Relaxed structures: P21/m NbSe3(001) on Cmcm Al2TiO5(010)

1 cell of NbSe3(001) on 1 of Al2TiO5(010), with [010] along [100]; the film is strained by +2.7% and −4.4% in the plane and +0.9% along its normal. The learned potential PET-MAD placed the film on the substrate, for up to three pairs of terminations. DFT then relaxed up to 6 Å on each side of the interface, with the rest of the substrate held and the rest of the film rigid, and the same atoms of each slab alone.

The interface (16 Al, 6 Nb, 40 O, 18 Se and 8 Ti atoms), relaxed in r2SCAN+rVV10:
88
Lattice="3.5901 0 0 0 9.6411 0 0 0 46.08" pbc="T T F"
O 3.589 0.972 6.684
O 3.586 3.851 6.68
Ti 3.589 2.413 7.705
Al 3.589 5.256 7.757
Al 0 9.207 7.761
O 1.794 5.519 7.951
O 1.795 8.951 7.955
O 3.589 7.234 8.406
O 1.794 2.412 8.642
Ti 1.794 7.231 9.225
O 3.589 0.617 9.267
O 3.589 4.205 9.264
Al 1.793 0.648 9.637
Al 1.793 4.171 9.636
O 1.794 5.931 10.497
O 1.793 8.529 10.499
O 1.794 1.138 11.372
O 1.794 3.681 11.371
Al 1.795 5.361 12.246
Al 1.795 9.101 12.246
Ti 1.795 2.41 12.662
O 0 5.46 12.682
O 0 9.002 12.682
O 1.795 7.231 13.124
O 0 2.41 13.411
O 1.795 0.639 13.853
O 1.795 4.182 13.853
Ti 0 7.231 13.874
Al 0 0.54 14.29
Al 0 4.28 14.29
O 0 5.948 15.184
O 0 8.514 15.184
O 0 1.127 16.015
O 0 3.693 16.015
Al 0 5.361 16.909
Al 0 9.101 16.909
Ti 0 2.41 17.325
O 1.795 5.46 17.346
O 1.795 9.002 17.346
O 0 7.231 17.788
O 1.795 2.41 18.075
O 0 0.639 18.517
O 0 4.182 18.517
Ti 1.795 7.231 18.538
Al 1.795 0.54 18.953
Al 1.795 4.28 18.953
O 1.795 5.95 19.84
O 1.795 8.507 19.851
O 1.796 1.122 20.693
O 1.796 3.698 20.71
Al 1.796 5.422 21.552
Al 1.795 9.055 21.569
Ti 1.796 2.4 22.003
O 0.001 5.425 21.955
O 0 9.004 22.01
O 1.796 7.221 22.536
O 0.001 2.397 22.836
O 1.796 0.63 23.185
O 1.796 4.136 23.263
Ti 0.001 7.242 23.385
Al 0.001 0.469 23.533
Al 0 4.356 23.482
O 0.001 5.858 24.448
O 0.001 8.645 24.611
Se 1.798 0.948 26.225
Se 1.797 6.86 26.506
Se 0.003 3.655 26.605
Nb 0.002 8.786 26.939
Nb 1.798 2.666 28.289
Se 1.798 7.722 28.658
Se 0.003 4.609 28.752
Se 0.003 0.905 29.054
Se 1.797 2.816 30.986
Se 1.799 8.97 31.437
Se 0.005 6.214 31.617
Nb 0.002 1.183 32.065
Nb 1.8 7.072 33.374
Se 1.799 2.02 33.812
Se 0.006 5.175 33.847
Se 0.004 8.864 34.126
Se 1.804 7.052 36.105
Se 0.006 4.162 36.304
Se 1.8 1.103 36.479
Nb 0.004 8.832 36.899
Nb 1.804 5.042 38.024
Se 1.802 0.052 38.651
Se 0.007 6.875 38.804
Se 0.002 3.776 39.381

The slab of Cmcm Al2TiO5(010) alone (16 Al, 40 O and 8 Ti atoms), relaxed in r2SCAN+rVV10:
64
Lattice="3.5901 0 0 0 9.6411 0 0 0 32" pbc="T T F"
O 3.589 0.972 7.085
O 3.586 3.851 7.082
Ti 3.589 2.413 8.107
Al 3.589 5.256 8.159
Al 0 9.207 8.162
O 1.794 5.519 8.352
O 1.795 8.951 8.357
O 3.589 7.234 8.807
O 1.794 2.412 9.044
Ti 1.794 7.231 9.627
O 3.589 0.617 9.669
O 3.589 4.205 9.666
Al 1.793 0.648 10.038
Al 1.793 4.171 10.038
O 1.794 5.931 10.899
O 1.793 8.529 10.901
O 1.794 1.138 11.773
O 1.794 3.681 11.773
Al 1.795 5.361 12.647
Al 1.795 9.101 12.647
Ti 1.795 2.41 13.063
O 0 5.46 13.084
O 0 9.002 13.084
O 1.795 7.231 13.526
O 0 2.41 13.813
O 1.795 0.639 14.255
O 1.795 4.182 14.255
Ti 0 7.231 14.276
Al 0 0.54 14.692
Al 0 4.28 14.692
O 0 5.948 15.586
O 0 8.514 15.586
O 0 1.127 16.416
O 0 3.693 16.416
Al 0 5.361 17.311
Al 0 9.101 17.311
Ti 0 2.41 17.727
O 1.795 5.46 17.748
O 1.795 9.002 17.748
O 0 7.231 18.189
O 1.795 2.41 18.477
O 0 0.639 18.919
O 0 4.182 18.919
Ti 1.795 7.231 18.939
Al 1.795 0.54 19.355
Al 1.795 4.28 19.355
O 1.795 5.959 20.237
O 1.795 8.503 20.237
O 1.795 1.112 21.104
O 1.795 3.709 21.103
Al 1.796 5.465 21.968
Al 1.795 8.998 21.968
O 0.001 5.434 22.346
O 0 9.029 22.346
Ti 1.795 2.411 22.385
O 1.796 7.231 22.958
O 0 2.411 23.192
O 1.796 0.694 23.648
O 1.795 4.127 23.648
Al 0 0.433 23.853
Al 0 4.388 23.853
Ti 0.001 7.231 23.903
O 0.001 5.795 24.929
O 0 8.668 24.929

The strained slab of P21/m NbSe3(001) alone (6 Nb and 18 Se atoms), relaxed in r2SCAN+rVV10:
24
Lattice="3.5901 0 0 0 9.6411 0 0 0 26.88" pbc="T T F"
Se 1.798 0.74 6.929
Se 1.798 7.029 7.087
Se 0.003 3.634 7.183
Nb 0.003 8.739 7.958
Nb 1.798 2.624 8.891
Se 0.003 4.56 9.316
Se 1.799 7.648 9.561
Se 0.003 0.952 9.821
Se 1.796 2.81 11.61
Se 1.798 8.965 12.062
Se 0.004 6.208 12.241
Nb 0 1.177 12.689
Nb 1.799 7.067 13.998
Se 1.797 2.015 14.437
Se 0.004 5.169 14.471
Se 0.002 8.858 14.75
Se 1.802 7.047 16.729
Se 0.004 4.157 16.928
Se 1.799 1.098 17.103
Nb 0.003 8.826 17.523
Nb 1.803 5.036 18.649
Se 1.8 0.047 19.276
Se 0.005 6.869 19.429
Se 0 3.77 20.005

The interface (16 Al, 6 Nb, 40 O, 18 Se and 8 Ti atoms), relaxed in r2SCAN+rVV10:
88
Lattice="3.5901 0 0 0 9.6411 0 0 0 46.08" pbc="T T F"
O 3.589 0.972 6.647
O 3.586 3.851 6.643
Ti 3.589 2.413 7.668
Al 3.589 5.256 7.721
Al 0 9.207 7.724
O 1.794 5.519 7.914
O 1.795 8.951 7.919
O 3.589 7.234 8.369
O 1.794 2.412 8.605
O 3.589 0.617 9.23
O 3.589 4.205 9.227
Ti 1.794 7.231 9.188
Al 1.793 0.648 9.6
Al 1.793 4.171 9.6
O 1.794 5.931 10.461
O 1.793 8.529 10.463
O 1.794 1.138 11.335
O 1.794 3.681 11.334
Al 1.795 5.361 12.209
Al 1.795 9.101 12.209
Ti 1.795 2.41 12.625
O 0 5.46 12.646
O 0 9.002 12.646
O 1.795 7.231 13.087
O 0 2.41 13.375
O 1.795 0.639 13.816
O 1.795 4.182 13.816
Ti 0 7.231 13.837
Al 0 0.54 14.253
Al 0 4.28 14.253
O 0 5.948 15.148
O 0 8.514 15.148
O 0 1.127 15.978
O 0 3.693 15.978
Al 0 5.361 16.873
Al 0 9.101 16.873
Ti 0 2.41 17.288
O 1.795 5.46 17.309
O 1.795 9.002 17.309
O 0 7.231 17.751
O 1.795 2.41 18.038
O 0 0.639 18.48
O 0 4.182 18.48
Ti 1.795 7.231 18.501
Al 1.795 0.54 18.917
Al 1.795 4.28 18.917
O 1.795 5.953 19.797
O 1.795 8.503 19.803
O 1.795 1.115 20.657
O 1.795 3.704 20.664
Al 1.795 5.43 21.517
Al 1.795 9.03 21.535
Ti 1.794 2.4 21.943
O 0 5.404 21.919
O 0 9.041 21.926
O 1.795 7.196 22.475
O 3.59 2.423 22.719
O 1.794 0.682 23.209
O 1.795 4.108 23.232
Al 3.59 4.337 23.433
Ti 0 7.179 23.365
Al 3.589 0.462 23.494
O 0.004 8.581 24.423
O 3.589 5.783 24.486
Se 3.574 1.765 26.129
Se 1.771 5.596 27.131
Se 3.566 8.381 27.08
Nb 1.774 0.584 27.675
Nb 3.567 6.442 28.92
Se 1.772 4.543 29.316
Se 3.567 1.496 29.367
Se 1.771 8.252 29.693
Se 3.568 6.454 31.678
Se 3.565 0.507 31.948
Se 1.773 3.653 31.998
Nb 1.771 8.249 32.427
Nb 3.569 4.498 33.742
Se 3.569 9.105 34.184
Se 1.773 6.35 34.368
Se 1.774 2.857 34.815
Se 3.572 4.722 36.625
Se 1.774 7.632 36.904
Se 3.57 1.123 37.092
Nb 1.776 3.038 37.532
Nb 3.566 6.524 38.512
Se 3.571 2.035 39.234
Se 1.769 8.276 39.31
Se 1.774 4.898 39.541

The strained slab of P21/m NbSe3(001) alone (6 Nb and 18 Se atoms), relaxed in r2SCAN+rVV10:
24
Lattice="3.5901 0 0 0 9.6411 0 0 0 26.88" pbc="T T F"
Se 3.564 1.879 6.85
Se 3.564 8.384 7.434
Se 1.768 5.583 7.596
Nb 1.769 0.58 8.189
Nb 3.563 6.442 9.35
Se 1.768 4.521 9.785
Se 3.563 1.44 9.924
Se 1.768 8.226 10.152
Se 3.566 6.417 12.129
Se 3.562 0.47 12.399
Se 1.77 3.617 12.45
Nb 1.768 8.212 12.879
Nb 3.566 4.462 14.194
Se 3.566 9.068 14.636
Se 1.77 6.313 14.82
Se 1.771 2.821 15.267
Se 3.569 4.686 17.077
Se 1.771 7.595 17.356
Se 3.567 1.087 17.543
Nb 1.773 3.001 17.983
Nb 3.563 6.487 18.964
Se 3.568 1.998 19.685
Se 1.766 8.239 19.762
Se 1.771 4.861 19.993
